Relaxed crystal structures

La2(CN2)NI (Cmmm), relaxed in r2SCAN:
{"group": "Cmmm", "cell": {"a": 9.834, "b": 13.998, "c": 4.022}, "sites": [["La", "4g", 0.2234, 0, 0], ["La", "4j", 0, 0.3662, 0.5], ["C", "4e", 0.25, 0.25, 0], ["N", "4h", 0.3494, 0, 0.5], ["N", "8p", 0.1756, 0.3209, 0], ["I", "4j", 0, 0.1293, 0.5]]}

La(CN2)Cl (P21/m), relaxed in r2SCAN:
{"group": "P2_1/m", "cell": {"a": 5.338, "b": 4.035, "c": 7.588, "beta": 100.42}, "sites": [["La", "2e", 0.8221, 0.25, 0.264], ["Cl", "2e", 0.2555, 0.25, 0.0433], ["N", "2e", 0.1226, 0.75, 0.3811], ["C", "2e", 0.3467, 0.75, 0.3587], ["N", "2e", 0.5676, 0.75, 0.3408]]}

LiLa(CN2)2 (P21/m), relaxed in r2SCAN:
{"group": "P2_1/m", "cell": {"a": 5.489, "b": 3.821, "c": 9.623, "beta": 97.19}, "sites": [["La", "2e", 0.8606, 0.25, 0.3017], ["Li", "2e", 0.3898, 0.75, 0.1592], ["N", "2e", 0.1362, 0.75, 0.4138], ["C", "2e", 0.3537, 0.75, 0.3931], ["N", "2e", 0.5638, 0.75, 0.366], ["N", "2e", 0.7444, 0.75, 0.1131], ["C", "2e", 0.7652, 0.75, 0.9871], ["N", "2e", 0.7727, 0.75, 0.8603]]}

La(CN2)Br (P21/m), relaxed in r2SCAN:
{"group": "P2_1/m", "cell": {"a": 5.396, "b": 4.089, "c": 7.839, "beta": 99.82}, "sites": [["La", "2e", 0.8229, 0.25, 0.2754], ["Br", "2e", 0.2593, 0.25, 0.0473], ["N", "2e", 0.1254, 0.75, 0.3844], ["C", "2e", 0.3482, 0.75, 0.3633], ["N", "2e", 0.5678, 0.75, 0.347]]}

LiLa(CN2)2 (C2/c), relaxed in r2SCAN:
{"group": "C2/c", "cell": {"a": 11.415, "b": 6.356, "c": 6.352, "beta": 120.17}, "sites": [["La", "4e", 0, 0.248, 0.25], ["Li", "4e", 0, 0.7483, 0.25], ["N", "8f", 0.1269, 0.0726, 0.6846], ["C", "8f", 0.2499, 0.0745, 0.825], ["N", "8f", 0.373, 0.0716, 0.9605]]}

La(CN2)Cl (Pnma), relaxed in r2SCAN:
{"group": "Pnma", "cell": {"a": 14.929, "b": 4.036, "c": 5.334}, "sites": [["La", "4c", 0.1179, 0.25, 0.8826], ["Cl", "4c", 0.2283, 0.25, 0.3801], ["N", "4c", 0.0599, 0.75, 0.1529], ["C", "4c", 0.0705, 0.75, 0.3832], ["N", "4c", 0.0789, 0.75, 0.6091]]}

La(CN)3 (P63/m), relaxed in r2SCAN:
{"group": "P6_3/m", "cell": {"a": 8.819, "c": 4.094}, "sites": [["La", "2c", "1/3", "2/3", 0.25], ["N", "6h", 0.4551, 0.3018, 0.25], ["C", "6h", 0.3853, 0.385, 0.25]]}
